Relaxed structures from a DFT study of an adlayer of atomic B on Mo(111)

They can include metastable forms and reference structures, such as a clean host or a free molecule. Learned potentials proposed many of the starting structures, and made any amorphous part.

A slab (B17Mo84), relaxed in rev-vdW-DF2 with the first 42 atoms held:
101
Lattice="11.7814 0 0 -5.8907 10.203 0 0 0 25" pbc="T T F"
Mo 9.257 0.486 6
Mo 1.683 1.943 6
Mo 5.891 3.401 6
Mo -1.683 4.859 6
Mo 2.525 6.316 6
Mo 6.732 7.774 6
Mo -0.841 9.231 6
Mo 6.732 0.972 6.909
Mo -0.841 2.429 6.909
Mo 3.366 3.887 6.909
Mo 7.574 5.344 6.909
Mo 0 6.802 6.909
Mo 4.208 8.26 6.909
Mo -3.366 9.717 6.909
Mo 0 0 7.818
Mo 4.208 1.458 7.818
Mo 8.415 2.915 7.818
Mo 0.842 4.373 7.818
Mo 5.049 5.83 7.818
Mo -2.525 7.288 7.818
Mo 1.683 8.745 7.818
Mo 9.257 0.486 8.727
Mo 1.683 1.943 8.727
Mo 5.891 3.401 8.727
Mo -1.683 4.859 8.727
Mo 2.525 6.316 8.727
Mo 6.732 7.774 8.727
Mo -0.841 9.231 8.727
Mo 6.732 0.972 9.636
Mo -0.841 2.429 9.636
Mo 3.366 3.887 9.636
Mo 7.574 5.344 9.636
Mo 0 6.802 9.636
Mo 4.208 8.26 9.636
Mo -3.366 9.717 9.636
Mo 0 0 10.545
Mo 4.208 1.458 10.545
Mo 8.415 2.915 10.545
Mo 0.842 4.373 10.545
Mo 5.049 5.83 10.545
Mo -2.525 7.288 10.545
Mo 1.683 8.745 10.545
Mo 1.684 1.923 11.428
Mo 5.914 3.404 11.432
Mo 2.523 6.333 11.43
Mo 9.255 0.486 11.471
Mo -1.687 4.871 11.477
Mo 6.737 7.77 11.483
Mo -0.852 9.228 11.482
Mo 3.371 3.881 12.303
Mo 6.736 0.946 12.396
Mo -0.868 2.439 12.399
Mo 7.608 5.364 12.399
Mo -0.034 6.811 12.402
Mo 4.219 8.266 12.402
Mo -3.358 9.685 12.407
Mo 0.861 4.372 13.235
Mo 4.208 1.453 13.29
Mo 8.459 2.908 13.319
Mo 5.055 5.826 13.283
Mo 1.665 8.776 13.323
Mo 5.869 10.169 13.324
Mo -2.527 7.29 13.379
Mo 5.881 3.412 14.03
Mo 1.673 1.962 14.059
Mo 2.489 6.285 14.062
Mo 9.258 0.485 14.238
Mo -1.63 4.879 14.285
Mo 6.746 7.741 14.265
Mo -0.873 9.232 14.27
Mo 3.394 3.876 14.975
Mo 6.655 1.147 15.144
Mo -0.664 2.404 15.116
Mo 7.473 5.214 15.148
Mo 0.154 6.788 15.121
Mo 4.09 8.088 15.134
Mo -3.427 9.894 15.147
Mo 1.625 8.867 15.94
Mo 5.811 10.085 15.93
Mo 4.172 1.48 15.959
Mo 8.544 2.903 15.959
Mo 0.903 4.383 16.039
Mo 5.025 5.803 15.965
Mo -2.522 7.291 15.998
B 6.23 3.367 16.113
B 1.811 2.052 16.273
B 2.627 6.219 16.282
B 8.331 0.711 16.508
B 9.934 1.166 16.508
B -1.298 3.959 16.537
B -2.577 5.029 16.52
B -1.022 5.604 16.545
B 7.038 6.833 16.546
B -0.534 8.369 16.525
B -4.459 8.474 16.514
B 3.632 9.752 16.512
B 5.754 7.89 16.551
B -1.81 9.441 16.555
B -0.248 10.016 16.555
B 2.63 3.224 17.067
B 2.949 4.813 17.057

A slab (B17Mo84), relaxed in rev-vdW-DF2 with the first 42 atoms held:
101
Lattice="11.7814 0 0 -5.8907 10.203 0 0 0 25" pbc="T T F"
Mo 9.257 0.486 6
Mo 1.683 1.943 6
Mo 5.891 3.401 6
Mo -1.683 4.859 6
Mo 2.525 6.316 6
Mo 6.732 7.774 6
Mo -0.841 9.231 6
Mo 6.732 0.972 6.909
Mo -0.841 2.429 6.909
Mo 3.366 3.887 6.909
Mo 7.574 5.344 6.909
Mo 0 6.802 6.909
Mo 4.208 8.26 6.909
Mo -3.366 9.717 6.909
Mo 0 0 7.818
Mo 4.208 1.458 7.818
Mo 8.415 2.915 7.818
Mo 0.842 4.373 7.818
Mo 5.049 5.83 7.818
Mo -2.525 7.288 7.818
Mo 1.683 8.745 7.818
Mo 9.257 0.486 8.727
Mo 1.683 1.943 8.727
Mo 5.891 3.401 8.727
Mo -1.683 4.859 8.727
Mo 2.525 6.316 8.727
Mo 6.732 7.774 8.727
Mo -0.841 9.231 8.727
Mo 6.732 0.972 9.636
Mo -0.841 2.429 9.636
Mo 3.366 3.887 9.636
Mo 7.574 5.344 9.636
Mo 0 6.802 9.636
Mo 4.208 8.26 9.636
Mo -3.366 9.717 9.636
Mo 0 0 10.545
Mo 4.208 1.458 10.545
Mo 8.415 2.915 10.545
Mo 0.842 4.373 10.545
Mo 5.049 5.83 10.545
Mo -2.525 7.288 10.545
Mo 1.683 8.745 10.545
Mo 9.278 0.472 11.448
Mo 5.883 3.436 11.421
Mo -0.87 9.211 11.42
Mo 1.695 1.928 11.481
Mo -1.693 4.86 11.489
Mo 2.523 6.326 11.481
Mo 6.751 7.783 11.484
Mo 6.731 0.978 12.219
Mo -0.821 2.426 12.287
Mo 3.338 3.905 12.384
Mo -0.022 6.769 12.386
Mo 7.582 5.363 12.458
Mo 4.234 8.263 12.451
Mo -3.379 9.701 12.466
Mo 4.187 1.455 13.282
Mo 8.413 2.919 13.289
Mo 0.848 4.374 13.294
Mo 5.047 5.922 13.321
Mo 1.682 8.72 13.258
Mo -5.827 10.18 13.344
Mo -2.547 7.238 13.378
Mo 5.806 3.41 14.034
Mo -0.796 9.222 14.041
Mo 9.26 0.49 14.132
Mo 1.784 1.917 14.271
Mo -1.738 4.779 14.267
Mo 2.477 6.374 14.276
Mo 6.781 7.794 14.317
Mo 6.755 0.981 14.702
Mo -0.778 2.379 14.819
Mo 3.371 4.093 15.069
Mo -0.008 6.754 15.118
Mo 4.02 8.533 15.301
Mo 7.317 4.886 15.494
Mo -2.839 9.64 15.49
Mo 0.827 4.301 15.913
Mo 4.973 6.08 15.882
Mo 1.311 8.78 15.907
Mo 0.289 0.005 16.04
Mo -2.621 6.966 16.036
Mo 4.358 1.831 16.058
Mo 8.731 2.539 16.264
B 6.484 2.746 16.325
B 5.313 3.924 16.259
B -0.962 8.467 16.275
B 8.331 0.345 16.415
B 9.986 0.652 16.416
B -0.53 10.086 16.361
B 2.234 1.141 16.531
B 6.961 6.805 16.507
B 5.813 8.044 16.542
B -4.319 8.403 16.526
B 0.829 2.11 16.625
B 2.363 2.797 16.551
B -2.578 4.756 16.582
B -1.026 5.373 16.553
B 6.715 1.039 16.839
B -1.241 3.704 16.764
B -0.848 1.981 16.998

A slab (B17Mo84), relaxed in rev-vdW-DF2 with the first 42 atoms held:
101
Lattice="11.7814 0 0 -5.8907 10.203 0 0 0 25" pbc="T T F"
Mo 9.257 0.486 6
Mo 1.683 1.943 6
Mo 5.891 3.401 6
Mo -1.683 4.859 6
Mo 2.525 6.316 6
Mo 6.732 7.774 6
Mo -0.841 9.231 6
Mo 6.732 0.972 6.909
Mo -0.841 2.429 6.909
Mo 3.366 3.887 6.909
Mo 7.574 5.344 6.909
Mo 0 6.802 6.909
Mo 4.208 8.26 6.909
Mo -3.366 9.717 6.909
Mo 0 0 7.818
Mo 4.208 1.458 7.818
Mo 8.415 2.915 7.818
Mo 0.842 4.373 7.818
Mo 5.049 5.83 7.818
Mo -2.525 7.288 7.818
Mo 1.683 8.745 7.818
Mo 9.257 0.486 8.727
Mo 1.683 1.943 8.727
Mo 5.891 3.401 8.727
Mo -1.683 4.859 8.727
Mo 2.525 6.316 8.727
Mo 6.732 7.774 8.727
Mo -0.841 9.231 8.727
Mo 6.732 0.972 9.636
Mo -0.841 2.429 9.636
Mo 3.366 3.887 9.636
Mo 7.574 5.344 9.636
Mo 0 6.802 9.636
Mo 4.208 8.26 9.636
Mo -3.366 9.717 9.636
Mo 0 0 10.545
Mo 4.208 1.458 10.545
Mo 8.415 2.915 10.545
Mo 0.842 4.373 10.545
Mo 5.049 5.83 10.545
Mo -2.525 7.288 10.545
Mo 1.683 8.745 10.545
Mo 5.913 3.406 11.416
Mo 2.512 6.345 11.419
Mo -0.853 9.233 11.419
Mo 9.292 0.48 11.491
Mo 1.659 1.915 11.461
Mo -1.683 4.848 11.477
Mo 6.713 7.787 11.487
Mo 3.349 3.887 12.21
Mo -0.042 6.799 12.347
Mo 6.768 0.972 12.37
Mo 7.59 5.359 12.375
Mo -3.386 9.694 12.432
Mo -0.828 2.41 12.481
Mo 4.234 8.29 12.47
Mo 4.21 1.454 13.3
Mo 8.47 2.899 13.301
Mo 0.795 4.37 13.283
Mo 5.03 5.857 13.29
Mo -2.588 7.28 13.3
Mo 1.692 8.815 13.318
Mo -5.858 10.155 13.436
Mo 5.85 3.436 14.011
Mo 2.403 6.353 14.027
Mo -0.845 9.271 13.998
Mo 1.807 1.889 14.148
Mo 9.297 0.484 14.283
Mo -1.613 4.841 14.253
Mo 6.666 7.693 14.303
Mo 3.284 3.974 14.708
Mo 7.537 5.162 15.075
Mo -0.072 7.017 15.054
Mo 6.594 1.278 15.163
Mo -0.305 2.408 15.49
Mo 3.892 7.873 15.476
Mo -3.057 9.844 15.512
Mo 8.662 2.913 15.936
Mo -2.631 7.184 15.899
Mo 1.374 9.115 15.974
Mo 5.824 9.97 16.036
B 4.974 0.159 16.122
Mo 0.912 4.834 16.087
Mo 5.182 5.473 16.139
B 6.306 3.382 16.188
B 1.857 6.984 16.192
B -1.049 8.728 16.211
Mo 4.139 2.258 16.256
B 1.673 1.286 16.368
B 2.992 5.802 16.397
B 8.321 0.793 16.49
B 9.969 1.151 16.49
B 1.928 2.931 16.469
B -1.217 4.057 16.54
B -2.576 5.011 16.518
B -1.083 5.714 16.538
B 7.053 6.714 16.54
B 5.763 7.74 16.547
B -4.436 8.374 16.504
B 3.549 9.753 16.47
B 3.017 4.194 16.903

A slab (B21Mo84), relaxed in rev-vdW-DF2 with the first 42 atoms held:
105
Lattice="11.7814 0 0 -5.8907 10.203 0 0 0 25" pbc="T T F"
Mo 9.257 0.486 6
Mo 1.683 1.943 6
Mo 5.891 3.401 6
Mo -1.683 4.859 6
Mo 2.525 6.316 6
Mo 6.732 7.774 6
Mo -0.841 9.231 6
Mo 6.732 0.972 6.909
Mo -0.841 2.429 6.909
Mo 3.366 3.887 6.909
Mo 7.574 5.344 6.909
Mo 0 6.802 6.909
Mo 4.208 8.26 6.909
Mo -3.366 9.717 6.909
Mo 0 0 7.818
Mo 4.208 1.458 7.818
Mo 8.415 2.915 7.818
Mo 0.842 4.373 7.818
Mo 5.049 5.83 7.818
Mo -2.525 7.288 7.818
Mo 1.683 8.745 7.818
Mo 9.257 0.486 8.727
Mo 1.683 1.943 8.727
Mo 5.891 3.401 8.727
Mo -1.683 4.859 8.727
Mo 2.525 6.316 8.727
Mo 6.732 7.774 8.727
Mo -0.841 9.231 8.727
Mo 6.732 0.972 9.636
Mo -0.841 2.429 9.636
Mo 3.366 3.887 9.636
Mo 7.574 5.344 9.636
Mo 0 6.802 9.636
Mo 4.208 8.26 9.636
Mo -3.366 9.717 9.636
Mo 0 0 10.545
Mo 4.208 1.458 10.545
Mo 8.415 2.915 10.545
Mo 0.842 4.373 10.545
Mo 5.049 5.83 10.545
Mo -2.525 7.288 10.545
Mo 1.683 8.745 10.545
Mo 2.516 6.327 11.421
Mo 9.273 0.482 11.478
Mo 1.682 1.926 11.486
Mo 5.907 3.41 11.464
Mo -1.692 4.865 11.489
Mo 6.739 7.772 11.489
Mo -0.854 9.219 11.48
Mo 6.733 0.956 12.294
Mo -0.843 2.433 12.33
Mo 3.363 3.88 12.255
Mo 7.579 5.363 12.427
Mo -0.039 6.804 12.419
Mo 4.246 8.281 12.411
Mo -3.367 9.692 12.414
Mo 4.212 1.463 13.287
Mo 8.422 2.91 13.306
Mo 0.817 4.361 13.281
Mo 5.053 5.833 13.277
Mo 1.7 8.755 13.285
Mo -2.527 7.265 13.364
Mo 5.892 10.195 13.359
Mo 2.517 6.35 14.047
Mo 5.845 3.412 14.204
Mo 9.285 0.498 14.29
Mo 1.713 1.951 14.284
Mo -1.697 4.88 14.324
Mo 6.713 7.762 14.325
Mo -0.825 9.2 14.284
Mo 3.31 3.967 14.747
Mo 6.747 0.994 14.792
Mo -0.815 2.457 14.863
Mo 7.454 5.23 15.12
Mo 4.127 8.129 15.143
Mo -3.341 9.743 15.053
Mo 0.194 6.741 15.17
Mo 4.962 5.811 16.044
Mo -2.511 7.291 16.04
Mo 1.695 8.779 15.966
Mo 0.046 0.045 16.14
Mo 4.332 1.431 16.086
Mo 8.38 2.886 16.128
Mo 0.826 4.318 16.145
B 2.521 6.03 16.25
B 2.176 1.172 16.546
B -0.45 8.344 16.538
B -4.437 8.47 16.548
B -1.711 9.406 16.523
B 3.64 9.774 16.531
B 8.246 0.683 16.636
B 9.896 1.203 16.624
B 6.067 2.962 16.569
B -2.659 5.034 16.56
B -1.075 5.589 16.556
B 7.011 6.832 16.553
B 5.765 7.949 16.596
B -0.114 10.021 16.646
B 0.901 2.163 16.71
B 2.621 2.885 16.692
B 4.467 3.62 16.724
B -1.403 3.948 16.707
B 6.657 1.363 16.974
B 3.08 4.607 16.962
B -0.728 2.42 17.052

A slab (B21Mo84), relaxed in rev-vdW-DF2 with the first 42 atoms held:
105
Lattice="11.7814 0 0 -5.8907 10.203 0 0 0 25" pbc="T T F"
Mo 9.257 0.486 6
Mo 1.683 1.943 6
Mo 5.891 3.401 6
Mo -1.683 4.859 6
Mo 2.525 6.316 6
Mo 6.732 7.774 6
Mo -0.841 9.231 6
Mo 6.732 0.972 6.909
Mo -0.841 2.429 6.909
Mo 3.366 3.887 6.909
Mo 7.574 5.344 6.909
Mo 0 6.802 6.909
Mo 4.208 8.26 6.909
Mo -3.366 9.717 6.909
Mo 0 0 7.818
Mo 4.208 1.458 7.818
Mo 8.415 2.915 7.818
Mo 0.842 4.373 7.818
Mo 5.049 5.83 7.818
Mo -2.525 7.288 7.818
Mo 1.683 8.745 7.818
Mo 9.257 0.486 8.727
Mo 1.683 1.943 8.727
Mo 5.891 3.401 8.727
Mo -1.683 4.859 8.727
Mo 2.525 6.316 8.727
Mo 6.732 7.774 8.727
Mo -0.841 9.231 8.727
Mo 6.732 0.972 9.636
Mo -0.841 2.429 9.636
Mo 3.366 3.887 9.636
Mo 7.574 5.344 9.636
Mo 0 6.802 9.636
Mo 4.208 8.26 9.636
Mo -3.366 9.717 9.636
Mo 0 0 10.545
Mo 4.208 1.458 10.545
Mo 8.415 2.915 10.545
Mo 0.842 4.373 10.545
Mo 5.049 5.83 10.545
Mo -2.525 7.288 10.545
Mo 1.683 8.745 10.545
Mo 9.243 0.465 11.485
Mo 1.678 1.921 11.452
Mo 5.902 3.396 11.457
Mo -1.678 4.878 11.479
Mo 2.52 6.336 11.493
Mo 6.732 7.786 11.491
Mo -0.835 9.229 11.488
Mo 3.361 3.892 12.224
Mo -0.865 2.422 12.281
Mo 7.585 5.366 12.305
Mo 6.731 0.934 12.423
Mo -0.002 6.82 12.429
Mo 4.212 8.262 12.43
Mo -3.343 9.687 12.429
Mo 4.215 1.444 13.299
Mo 8.404 2.902 13.277
Mo 0.824 4.371 13.282
Mo 5.052 5.845 13.295
Mo -2.509 7.314 13.34
Mo 5.884 10.188 13.331
Mo 1.684 8.75 13.379
Mo 1.668 1.928 14.144
Mo 5.864 3.392 14.158
Mo 9.235 0.484 14.314
Mo -1.704 4.841 14.281
Mo 2.52 6.287 14.307
Mo 6.779 7.762 14.33
Mo -0.829 9.235 14.326
Mo 3.335 3.869 14.674
Mo -0.836 2.418 14.764
Mo 7.553 5.298 14.807
Mo 6.688 1.105 15.143
Mo 0.029 6.737 15.104
Mo 4.24 8.216 15.105
Mo -3.395 9.872 15.168
Mo 4.175 1.486 16.035
Mo -2.458 7.294 16.049
Mo 8.333 2.95 16.059
Mo 0.798 4.265 16.136
Mo 5.128 5.786 16.106
Mo 1.721 8.705 16.093
Mo -5.873 10.194 16.107
B 3.688 9.828 16.536
B 8.36 0.74 16.587
B 9.983 1.331 16.62
B 1.421 2.01 16.59
B 6.115 3.686 16.569
B -1.339 3.769 16.646
B -1.139 5.48 16.552
B 1.666 6.315 16.566
B 3.206 6.831 16.564
B 5.856 7.916 16.572
B -0.508 8.349 16.575
B -4.365 8.441 16.595
B -1.771 9.428 16.589
B -0.197 9.984 16.572
B 4.37 3.718 16.735
B -2.721 4.968 16.704
B 2.978 5.025 16.652
B 7.118 6.741 16.652
B 2.724 3.166 16.795
B -0.303 2.262 16.93
B 7.308 4.935 16.971

A slab (B28Mo84), relaxed in rev-vdW-DF2 with the first 42 atoms held:
112
Lattice="11.7814 0 0 -5.8907 10.203 0 0 0 25" pbc="T T F"
Mo 9.257 0.486 6
Mo 1.683 1.943 6
Mo 5.891 3.401 6
Mo -1.683 4.859 6
Mo 2.525 6.316 6
Mo 6.732 7.774 6
Mo -0.841 9.231 6
Mo 6.732 0.972 6.909
Mo -0.841 2.429 6.909
Mo 3.366 3.887 6.909
Mo 7.574 5.344 6.909
Mo 0 6.802 6.909
Mo 4.208 8.26 6.909
Mo -3.366 9.717 6.909
Mo 0 0 7.818
Mo 4.208 1.458 7.818
Mo 8.415 2.915 7.818
Mo 0.842 4.373 7.818
Mo 5.049 5.83 7.818
Mo -2.525 7.288 7.818
Mo 1.683 8.745 7.818
Mo 9.257 0.486 8.727
Mo 1.683 1.943 8.727
Mo 5.891 3.401 8.727
Mo -1.683 4.859 8.727
Mo 2.525 6.316 8.727
Mo 6.732 7.774 8.727
Mo -0.841 9.231 8.727
Mo 6.732 0.972 9.636
Mo -0.841 2.429 9.636
Mo 3.366 3.887 9.636
Mo 7.574 5.344 9.636
Mo 0 6.802 9.636
Mo 4.208 8.26 9.636
Mo -3.366 9.717 9.636
Mo 0 0 10.545
Mo 4.208 1.458 10.545
Mo 8.415 2.915 10.545
Mo 0.842 4.373 10.545
Mo 5.049 5.83 10.545
Mo -2.525 7.288 10.545
Mo 1.683 8.745 10.545
Mo 9.26 0.486 11.496
Mo 1.686 1.944 11.496
Mo 5.894 3.401 11.496
Mo -1.68 4.859 11.496
Mo 2.528 6.316 11.496
Mo 6.735 7.774 11.496
Mo -0.838 9.231 11.496
Mo 6.733 0.969 12.342
Mo -0.841 2.427 12.342
Mo 3.367 3.884 12.342
Mo 7.575 5.342 12.342
Mo 0.001 6.8 12.342
Mo 4.209 8.257 12.342
Mo -3.365 9.715 12.342
Mo 0.001 0 13.31
Mo 4.209 1.458 13.31
Mo 8.417 2.915 13.31
Mo 0.843 4.373 13.31
Mo 5.051 5.83 13.31
Mo -2.523 7.288 13.31
Mo 1.684 8.745 13.31
Mo 9.255 0.486 14.301
Mo 1.681 1.944 14.301
Mo 5.889 3.401 14.301
Mo -1.685 4.859 14.302
Mo 2.523 6.316 14.301
Mo 6.73 7.774 14.301
Mo -0.844 9.231 14.301
Mo 6.73 0.972 14.874
Mo -0.844 2.43 14.874
Mo 3.364 3.887 14.874
Mo 7.571 5.345 14.874
Mo -0.002 6.802 14.874
Mo 4.205 8.26 14.874
Mo -3.368 9.718 14.874
Mo 4.205 1.454 16.428
Mo 8.413 2.911 16.428
Mo 0.839 4.369 16.428
Mo 5.047 5.827 16.428
Mo -2.527 7.284 16.428
Mo 1.681 8.742 16.428
Mo 5.888 10.199 16.428
B 8.309 0.667 16.598
B 1.995 1.034 16.598
B 9.885 1.213 16.602
B 0.735 2.125 16.599
B 6.203 2.492 16.598
B 2.312 2.671 16.603
B 4.943 3.582 16.599
B -1.371 3.949 16.598
B 6.519 4.129 16.603
B -2.631 5.04 16.599
B 2.836 5.407 16.598
B -1.055 5.586 16.603
B 1.576 6.497 16.599
B 7.044 6.865 16.597
B 3.153 7.044 16.603
B 5.784 7.955 16.598
B -0.53 8.322 16.597
B -4.421 8.501 16.602
B -1.79 9.412 16.598
B 3.678 9.78 16.597
B -0.213 9.959 16.602
B 6.73 0.973 17.111
B -0.844 2.43 17.111
B 3.364 3.888 17.112
B 7.571 5.346 17.112
B -0.002 6.803 17.112
B 4.205 8.261 17.111
B -3.368 9.718 17.111

A slab (B28Mo84), relaxed in rev-vdW-DF2 with the first 42 atoms held:
112
Lattice="11.7814 0 0 -5.8907 10.203 0 0 0 25" pbc="T T F"
Mo 9.257 0.486 6
Mo 1.683 1.943 6
Mo 5.891 3.401 6
Mo -1.683 4.859 6
Mo 2.525 6.316 6
Mo 6.732 7.774 6
Mo -0.841 9.231 6
Mo 6.732 0.972 6.909
Mo -0.841 2.429 6.909
Mo 3.366 3.887 6.909
Mo 7.574 5.344 6.909
Mo 0 6.802 6.909
Mo 4.208 8.26 6.909
Mo -3.366 9.717 6.909
Mo 0 0 7.818
Mo 4.208 1.458 7.818
Mo 8.415 2.915 7.818
Mo 0.842 4.373 7.818
Mo 5.049 5.83 7.818
Mo -2.525 7.288 7.818
Mo 1.683 8.745 7.818
Mo 9.257 0.486 8.727
Mo 1.683 1.943 8.727
Mo 5.891 3.401 8.727
Mo -1.683 4.859 8.727
Mo 2.525 6.316 8.727
Mo 6.732 7.774 8.727
Mo -0.841 9.231 8.727
Mo 6.732 0.972 9.636
Mo -0.841 2.429 9.636
Mo 3.366 3.887 9.636
Mo 7.574 5.344 9.636
Mo 0 6.802 9.636
Mo 4.208 8.26 9.636
Mo -3.366 9.717 9.636
Mo 0 0 10.545
Mo 4.208 1.458 10.545
Mo 8.415 2.915 10.545
Mo 0.842 4.373 10.545
Mo 5.049 5.83 10.545
Mo -2.525 7.288 10.545
Mo 1.683 8.745 10.545
Mo 9.266 0.497 11.496
Mo 1.673 1.95 11.492
Mo 5.891 3.397 11.486
Mo -1.671 4.848 11.495
Mo 2.526 6.315 11.493
Mo 6.733 7.777 11.485
Mo -0.835 9.229 11.489
Mo 6.74 0.969 12.335
Mo 3.358 3.879 12.338
Mo 7.577 5.337 12.324
Mo 0 6.793 12.334
Mo 4.209 8.268 12.337
Mo -3.368 9.723 12.326
Mo -0.838 2.428 12.405
Mo 0.004 0.011 13.32
Mo 4.215 1.456 13.298
Mo 8.427 2.914 13.323
Mo 0.828 4.367 13.333
Mo 5.039 5.827 13.302
Mo -2.518 7.284 13.299
Mo 1.692 8.751 13.308
Mo 9.271 0.503 14.331
Mo 1.673 1.927 14.327
Mo 5.849 3.389 14.312
Mo -1.686 4.846 14.343
Mo 2.522 6.314 14.297
Mo 6.732 7.765 14.298
Mo -0.833 9.227 14.289
Mo 6.732 0.969 14.85
Mo 7.546 5.335 14.818
Mo -3.352 9.714 14.833
Mo 3.329 3.871 14.862
Mo 0.013 6.799 14.851
Mo 4.21 8.275 14.859
Mo -0.811 2.438 15.072
Mo -2.509 7.346 16.237
Mo 8.347 2.924 16.261
Mo 4.989 5.826 16.255
Mo 4.266 1.526 16.391
Mo 0.78 4.436 16.396
Mo 1.662 8.739 16.393
Mo -5.791 10.055 16.384
B 2.095 0.995 16.527
B 6.579 4.254 16.547
B -2.8 5.16 16.491
B 7.097 6.68 16.539
B 8.321 0.633 16.596
B 0.808 2.083 16.601
B 4.995 3.656 16.624
B -1.531 4.048 16.647
B 2.808 5.4 16.594
B 1.566 6.506 16.614
B 3.136 7.05 16.583
B 5.834 7.82 16.639
B -0.518 8.355 16.572
B -1.785 9.457 16.585
B 3.69 9.743 16.605
B -0.213 10 16.603
B 9.912 1.197 16.672
B 6.238 2.59 16.675
B 2.341 2.654 16.663
B -1.167 5.638 16.677
B -4.393 8.341 16.674
B 6.746 1.035 17.071
B 3.397 3.893 17.091
B -0.024 6.805 17.08
B 4.259 8.221 17.079
B -3.404 9.628 17.065
B 10.176 2.669 17.502
B -0.454 1.58 17.559

A slab (B28Mo84), relaxed in rev-vdW-DF2 with the first 42 atoms held:
112
Lattice="11.7814 0 0 -5.8907 10.203 0 0 0 25" pbc="T T F"
Mo 9.257 0.486 6
Mo 1.683 1.943 6
Mo 5.891 3.401 6
Mo -1.683 4.859 6
Mo 2.525 6.316 6
Mo 6.732 7.774 6
Mo -0.841 9.231 6
Mo 6.732 0.972 6.909
Mo -0.841 2.429 6.909
Mo 3.366 3.887 6.909
Mo 7.574 5.344 6.909
Mo 0 6.802 6.909
Mo 4.208 8.26 6.909
Mo -3.366 9.717 6.909
Mo 0 0 7.818
Mo 4.208 1.458 7.818
Mo 8.415 2.915 7.818
Mo 0.842 4.373 7.818
Mo 5.049 5.83 7.818
Mo -2.525 7.288 7.818
Mo 1.683 8.745 7.818
Mo 9.257 0.486 8.727
Mo 1.683 1.943 8.727
Mo 5.891 3.401 8.727
Mo -1.683 4.859 8.727
Mo 2.525 6.316 8.727
Mo 6.732 7.774 8.727
Mo -0.841 9.231 8.727
Mo 6.732 0.972 9.636
Mo -0.841 2.429 9.636
Mo 3.366 3.887 9.636
Mo 7.574 5.344 9.636
Mo 0 6.802 9.636
Mo 4.208 8.26 9.636
Mo -3.366 9.717 9.636
Mo 0 0 10.545
Mo 4.208 1.458 10.545
Mo 8.415 2.915 10.545
Mo 0.842 4.373 10.545
Mo 5.049 5.83 10.545
Mo -2.525 7.288 10.545
Mo 1.683 8.745 10.545
Mo 9.258 0.498 11.492
Mo 1.679 1.952 11.496
Mo 5.89 3.396 11.489
Mo -1.675 4.85 11.496
Mo 2.527 6.314 11.492
Mo 6.735 7.773 11.484
Mo -0.841 9.234 11.49
Mo 6.736 0.968 12.338
Mo 3.359 3.877 12.343
Mo 7.577 5.337 12.33
Mo 0.002 6.8 12.328
Mo 4.21 8.265 12.336
Mo -3.368 9.72 12.337
Mo -0.841 2.425 12.39
Mo -0.002 0.005 13.303
Mo 4.202 1.467 13.311
Mo 8.422 2.912 13.328
Mo 0.826 4.373 13.33
Mo 5.038 5.819 13.307
Mo -2.52 7.283 13.301
Mo 1.696 8.757 13.307
Mo 9.276 0.488 14.334
Mo 1.652 1.924 14.34
Mo 5.86 3.387 14.323
Mo -1.665 4.855 14.34
Mo 2.526 6.313 14.291
Mo 6.74 7.753 14.298
Mo -0.837 9.242 14.293
Mo 7.566 5.33 14.828
Mo 0.016 6.827 14.839
Mo 6.736 0.971 14.856
Mo 3.314 3.864 14.868
Mo 4.217 8.259 14.852
Mo -3.374 9.723 14.854
Mo -0.822 2.42 15.01
Mo 8.375 2.937 16.195
Mo 5.002 5.807 16.247
Mo -2.493 7.338 16.231
Mo 0.765 4.475 16.332
Mo 4.207 1.544 16.407
Mo 1.668 8.771 16.406
Mo 5.977 9.989 16.377
B 6.585 4.234 16.544
B 7.113 6.667 16.549
B 2.012 1.024 16.582
B 5.001 3.638 16.645
B -2.798 5.136 16.555
B 2.808 5.402 16.589
B -1.158 5.655 16.644
B 1.572 6.528 16.61
B 3.145 7.056 16.582
B -0.523 8.374 16.566
B -1.795 9.473 16.585
B 3.699 9.748 16.569
B -0.223 10.018 16.578
B 8.368 0.674 16.67
B 9.948 1.224 16.729
B 0.691 2.136 16.747
B 6.248 2.565 16.662
B 2.268 2.683 16.696
B -1.519 4.061 16.715
B 5.847 7.788 16.666
B -4.377 8.331 16.679
B 6.764 1.014 17.078
B 3.401 3.881 17.092
B -0.026 6.829 17.067
B 4.27 8.228 17.069
B -3.413 9.659 17.071
B -0.95 2.727 17.356
B -0.446 1.299 17.729
